Relaxed structures: In0.1875Al0.8125N/AlN on AlN(0001)

Each layer is strained to the substrate's lattice, and an alloy is one quasirandom cell.

A superlattice of the two layers (Al44In4N48), relaxed in r2SCAN:
96
Lattice="6.204 0 0 -3.102 5.3728 0 0 0 30.5227" pbc="T T T"
N 3.102 1.652 0.658
N 0 1.792 0.741
N -1.43 4.552 0.656
N 1.43 4.552 0.656
Al 1.561 0.893 1.342
Al 4.643 0.893 1.342
Al 0 3.596 1.336
In 3.102 3.583 1.387
N 1.557 0.899 3.272
N 4.647 0.899 3.272
N 0 3.592 3.256
N 3.102 3.587 3.492
Al 0 1.802 3.88
Al 3.102 1.779 3.946
Al -1.53 4.49 3.931
Al 1.53 4.49 3.931
N 0 1.811 5.794
N 3.102 1.798 5.844
N -1.538 4.483 5.814
N 1.538 4.483 5.814
Al 1.544 0.894 6.402
Al 4.66 0.894 6.402
Al 0 3.6 6.434
Al 3.102 3.61 6.419
N 1.534 0.771 8.249
N 4.67 0.771 8.249
N 0 3.702 8.336
N 3.102 3.721 8.358
Al -1.536 4.496 9.001
Al 1.536 4.496 9.001
In 3.102 1.782 9.1
In 0 1.793 9.158
N -1.429 4.562 10.945
N 1.429 4.562 10.945
N 3.102 1.66 11.221
N 0 1.792 11.305
Al 0 3.629 11.721
Al 1.56 0.865 11.793
Al 4.644 0.865 11.793
In 3.102 3.638 11.782
N 1.553 0.866 13.704
N 4.651 0.866 13.704
N 0 3.601 13.663
N 3.102 3.578 13.903
Al 0 1.789 14.28
Al 3.102 1.757 14.343
Al -1.531 4.476 14.37
Al 1.531 4.476 14.37
N 0 1.79 16.199
N 3.102 1.77 16.237
N -1.537 4.475 16.253
N 1.537 4.475 16.253
Al 1.547 0.893 16.837
Al 4.657 0.893 16.837
Al 0 3.57 16.85
Al 3.102 3.572 16.819
N 1.547 0.893 18.73
N 4.657 0.893 18.73
N 0 3.572 18.738
N 3.102 3.575 18.72
Al 0 1.785 19.342
Al 3.102 1.787 19.327
Al -1.554 4.471 19.327
Al 1.554 4.471 19.327
N 0 1.786 21.232
N 3.102 1.787 21.222
N -1.552 4.473 21.222
N 1.552 4.473 21.222
Al 1.553 0.89 21.827
Al 4.651 0.89 21.827
Al 0 3.58 21.825
Al 3.102 3.578 21.825
N 1.553 0.892 23.721
N 4.651 0.892 23.721
N 0 3.581 23.72
N 3.102 3.579 23.72
Al 0 1.789 24.316
Al 3.102 1.79 24.325
Al -1.552 4.474 24.324
Al 1.552 4.474 24.324
N 0 1.79 26.204
N 3.102 1.792 26.22
N -1.553 4.475 26.22
N 1.553 4.475 26.22
Al 1.546 0.897 26.813
Al 4.658 0.897 26.813
Al 0 3.575 26.814
Al 3.102 3.581 26.832
N 1.542 0.901 28.702
N 4.662 0.901 28.702
N 0 3.572 28.703
N 3.102 3.582 28.739
Al 0 1.791 29.335
Al 3.102 1.771 29.305
Al -1.534 4.489 29.305
Al 1.534 4.489 29.305
